Crystal record: Mg2PbP2 (P-4m2)

The formula and the starting structure were drawn at random, so another structure may well be more stable.

Method
We optimised the atoms and lattice with plane-wave PBE in our DFT code, keeping the symmetry. We then ran SCAN (VASP) on the result. For comparison we relaxed it with the machine-learned potential PET-MAD-S 1.6 and vdW-DF-cx (VASP).

Computing times, on virtual CPUs of a shared Intel Xeon (Granite Rapids) server
Method | k-points | One run
PBE (our DFT code) | 9×9×5 | 44 s on 1 CPU
vdW-DF-cx (VASP) | 9×9×5 | not given
SCAN (VASP) | 9×9×5 | not given
PET-MAD-S 1.6 | n/a | under 1 s on 1 CPU
One run is the wall time to compute the 5-atom cell from scratch, at fixed geometry with those k-points, plus any analysis of its bands, orbitals and charges, which differs between methods.

The density of states is a broadened average over interpolated bands, and can be 20% or more from the value at the Fermi level itself. The formation energy's elemental references include orthorhombic P.

Structure
The crystal is tetragonal (P-4m2). Its primitive cell in JSON:
{"lattice_angstrom": [[3.7735, 0.0, 0.0], [0.0, 3.7735, 0.0], [0.0, 0.0, 7.8365]], "species": ["Mg", "Mg", "P", "P", "Pb"], "fractional": [[0.0, 0.5, 0.1324], [0.5, 0.0, 0.8676], [0.5, 0.0, 0.2059], [0.0, 0.5, 0.7941], [0.0, 0.0, 0.5]]}

Properties
Formation energy (eV/atom): PBE gives −0.267, PET-MAD-S 1.6 gives −0.347, vdW-DF-cx gives −0.279
Volume per atom (Å³): PBE gives 22.32, PET-MAD-S 1.6 gives 22.19, vdW-DF-cx gives 21.77
Density of states at E_F (states/eV per atom): PBE gives 0.42, SCAN gives 0.34, vdW-DF-cx gives 0.43
Highest phonon at Γ (cm⁻¹): PBE gives 255, PET-MAD-S 1.6 gives 264

It has no band gap in PBE, and the states at the Fermi level are mainly P p.

Stability
At 0 K, PBE finds almost no stiffness against one strain.